Relaxed structures from a DFT study of these cases:
- Ti in place of one Mo atom 1.2 Å below the Si-terminated hexagonal MoSi2(10-11) surface
- Ti in place of one Mo atom 1.7 Å below the Si-terminated hexagonal MoSi2(10-11) surface
- Ti in place of one Mo atom 2.4 Å below the Si-terminated hexagonal MoSi2(10-11) surface
- Ti in place of one Mo atom 4.6 Å below the Si-terminated hexagonal MoSi2(10-11) surface

They can include metastable forms, forms that only their symmetry keeps from distorting, and reference structures, such as a clean host or a free molecule. Many lattices were held, and may come from another functional. Learned potentials proposed many of the starting structures, and made any amorphous part.

A slab (17 Mo, 40 Si and 1 Ti atoms), relaxed in rev-vdW-DF2 with the first 18 atoms held:
58
Lattice="8.0505 0 0 -2.6412 8.8361 0 0 0 23.8" pbc="T T F"
Si 4.406 2.539 5.5
Si 6.859 3.272 5.518
Si 3.085 6.957 5.5
Si 5.538 7.69 5.518
Si 1.932 0.578 6.096
Si 0.611 4.996 6.096
Mo 4.406 0.114 6.648
Si 6.879 0.835 6.639
Mo 3.085 4.532 6.648
Si 5.559 5.253 6.639
Mo 0.622 2.592 7.217
Mo -0.699 7.01 7.217
Si 3.085 2.107 7.795
Mo 5.548 2.862 7.786
Si 1.764 6.525 7.795
Mo 4.228 7.28 7.786
Si 0.632 0.189 8.338
Si -0.689 4.607 8.338
Si 5.5 0.479 8.896
Si 1.746 4.174 8.873
Si 4.178 4.897 8.893
Si 0.428 8.592 8.871
Si 7.312 2.182 9.501
Si 5.989 6.601 9.498
Mo 1.729 1.72 10.068
Si 4.2 2.441 10.055
Mo 0.408 6.136 10.069
Si 2.884 6.861 10.05
Mo 5.977 4.209 10.611
Mo 4.665 8.627 10.607
Mo 4.187 0.049 11.192
Si 0.395 3.705 11.217
Mo 2.86 4.461 11.19
Si -0.917 8.126 11.207
Si 5.968 1.781 11.735
Si 4.648 6.192 11.743
Si -0.968 5.768 12.315
Si 0.357 1.334 12.352
Si 2.792 2.112 12.408
Si 1.496 6.503 12.387
Si 4.613 3.826 13.021
Si 3.268 8.231 13.006
Mo 7.062 3.296 13.391
Mo -2.31 7.749 13.364
Si 1.489 4.043 13.536
Si 0.14 8.475 13.534
Mo 4.579 1.374 14.081
Mo 3.336 5.796 14.061
Mo 0.11 6.059 14.526
Si 7.01 0.913 14.719
Ti 1.408 1.624 14.703
Si 5.79 5.364 14.798
Si 3.236 3.407 15.185
Si 1.91 7.776 15.18
Si 5.839 2.987 15.735
Si 0.165 3.745 15.748
Si 4.542 7.481 15.735
Si -1.156 7.933 15.786

A slab (17 Mo, 40 Si and 1 Ti atoms), relaxed in rev-vdW-DF2 with the first 18 atoms held:
58
Lattice="8.0505 0 0 -2.6412 8.8361 0 0 0 23.8" pbc="T T F"
Si 4.406 2.539 5.5
Si 6.859 3.272 5.518
Si 3.085 6.957 5.5
Si 5.538 7.69 5.518
Si 1.932 0.578 6.096
Si 0.611 4.996 6.096
Mo 4.406 0.114 6.648
Si 6.879 0.835 6.639
Mo 3.085 4.532 6.648
Si 5.559 5.253 6.639
Mo 0.622 2.592 7.217
Mo -0.699 7.01 7.217
Si 3.085 2.107 7.795
Mo 5.548 2.862 7.786
Si 1.764 6.525 7.795
Mo 4.228 7.28 7.786
Si 0.632 0.189 8.338
Si -0.689 4.607 8.338
Si 5.497 0.478 8.893
Si 1.751 4.17 8.881
Si 4.178 4.899 8.896
Si 0.426 8.594 8.869
Si 7.31 2.182 9.5
Si 5.988 6.598 9.501
Si 2.88 6.863 10.048
Mo 1.734 1.724 10.073
Si 4.207 2.442 10.05
Mo 0.411 6.134 10.07
Mo 5.978 4.205 10.603
Mo 4.661 8.626 10.607
Mo 4.175 0.044 11.181
Si 0.401 3.708 11.221
Mo 2.863 4.485 11.217
Si -0.92 8.122 11.21
Si 5.954 1.77 11.742
Si 4.653 6.194 11.733
Si 0.342 1.349 12.32
Si -0.971 5.761 12.32
Si 2.798 2.104 12.391
Si 1.499 6.499 12.395
Si 3.266 8.2 13.023
Si 4.582 3.835 13.072
Mo 7.049 3.307 13.371
Mo 5.731 7.725 13.372
Si 0.141 8.482 13.515
Si 1.461 4.066 13.568
Mo 4.624 1.353 14.037
Ti 3.294 5.79 14.216
Mo 1.403 1.642 14.544
Mo 0.097 6.073 14.54
Si 7.081 0.88 14.757
Si 5.775 5.397 14.754
Si 3.255 3.264 15.209
Si 1.893 7.824 15.159
Si 5.822 2.953 15.73
Si 0.107 3.645 15.742
Si -1.161 8.078 15.738
Si 4.571 7.454 15.786

A slab (17 Mo, 40 Si and 1 Ti atoms), relaxed in rev-vdW-DF2 with the first 18 atoms held:
58
Lattice="8.0505 0 0 -2.6412 8.8361 0 0 0 23.8" pbc="T T F"
Si 4.406 2.539 5.5
Si 6.859 3.272 5.518
Si 3.085 6.957 5.5
Si 5.538 7.69 5.518
Si 1.932 0.578 6.096
Si 0.611 4.996 6.096
Mo 4.406 0.114 6.648
Si 6.879 0.835 6.639
Mo 3.085 4.532 6.648
Si 5.559 5.253 6.639
Mo 0.622 2.592 7.217
Mo -0.699 7.01 7.217
Si 3.085 2.107 7.795
Mo 5.548 2.862 7.786
Si 1.764 6.525 7.795
Mo 4.228 7.28 7.786
Si 0.632 0.189 8.338
Si -0.689 4.607 8.338
Si 5.498 0.482 8.893
Si 1.743 4.172 8.877
Si 4.182 4.891 8.895
Si 0.426 8.592 8.873
Si 7.305 2.184 9.505
Si 5.983 6.604 9.508
Si 2.881 6.855 10.046
Mo 1.726 1.714 10.066
Si 4.203 2.44 10.055
Mo 0.406 6.14 10.066
Mo 4.648 8.617 10.597
Mo 5.983 4.207 10.656
Mo 4.184 0.046 11.193
Si 0.404 3.689 11.239
Mo 2.868 4.463 11.181
Si -0.929 8.14 11.211
Si 4.63 6.198 11.745
Si 5.964 1.774 11.763
Si 0.328 1.354 12.331
Si -0.979 5.8 12.315
Si 2.8 2.096 12.389
Si 1.486 6.518 12.387
Si 4.585 3.828 13.021
Si 3.281 8.247 13.023
Ti 7.046 3.31 13.421
Mo 5.733 7.741 13.37
Si 1.456 4.061 13.534
Si 0.141 8.481 13.522
Mo 4.612 1.383 14.061
Mo 3.273 5.801 14.072
Mo 1.407 1.643 14.543
Mo 0.088 6.049 14.527
Si 7.072 0.898 14.834
Si 5.744 5.344 14.772
Si 3.222 3.345 15.172
Si 1.893 7.771 15.16
Si 4.517 7.477 15.742
Si -1.181 8.021 15.745
Si 5.805 3.079 15.752
Si 0.138 3.623 15.788

A slab (17 Mo, 40 Si and 1 Ti atoms), relaxed in rev-vdW-DF2 with the first 18 atoms held:
58
Lattice="8.0505 0 0 -2.6412 8.8361 0 0 0 23.8" pbc="T T F"
Si 4.406 2.539 5.5
Si 6.859 3.272 5.518
Si 3.085 6.957 5.5
Si 5.538 7.69 5.518
Si 1.932 0.578 6.096
Si 0.611 4.996 6.096
Mo 4.406 0.114 6.648
Si 6.879 0.835 6.639
Mo 3.085 4.532 6.648
Si 5.559 5.253 6.639
Mo 0.622 2.592 7.217
Mo -0.699 7.01 7.217
Si 3.085 2.107 7.795
Mo 5.548 2.862 7.786
Si 1.764 6.525 7.795
Mo 4.228 7.28 7.786
Si 0.632 0.189 8.338
Si -0.689 4.607 8.338
Si 5.493 0.468 8.899
Si 1.753 4.166 8.88
Si 4.15 4.903 8.906
Si 0.425 8.597 8.867
Si 7.302 2.176 9.505
Si 5.985 6.598 9.503
Si 4.205 2.422 10.042
Mo 1.737 1.739 10.078
Mo 0.407 6.118 10.097
Si 2.886 6.843 10.055
Mo 5.94 4.196 10.62
Mo 4.659 8.635 10.61
Mo 4.154 0.034 11.191
Si 0.373 3.709 11.229
Ti 2.835 4.453 11.203
Si -0.938 8.109 11.229
Si 5.943 1.759 11.748
Si 4.602 6.186 11.744
Si 0.328 1.344 12.334
Si -1.007 5.754 12.341
Si 2.788 2.103 12.409
Si 1.453 6.516 12.408
Si 4.568 3.798 13.013
Si 3.252 8.23 13.031
Mo 7.012 3.298 13.388
Mo 5.704 7.721 13.38
Si 1.45 4.04 13.519
Si 0.131 8.468 13.545
Mo 4.595 1.347 14.099
Mo 3.271 5.769 14.061
Mo 1.399 1.629 14.559
Mo 0.082 6.053 14.559
Si 7.06 0.917 14.792
Si 5.733 5.329 14.787
Si 3.211 3.338 15.178
Si 1.894 7.761 15.186
Si 0.125 3.616 15.741
Si 4.477 7.447 15.744
Si 5.811 3.047 15.762
Si -1.215 8.018 15.754
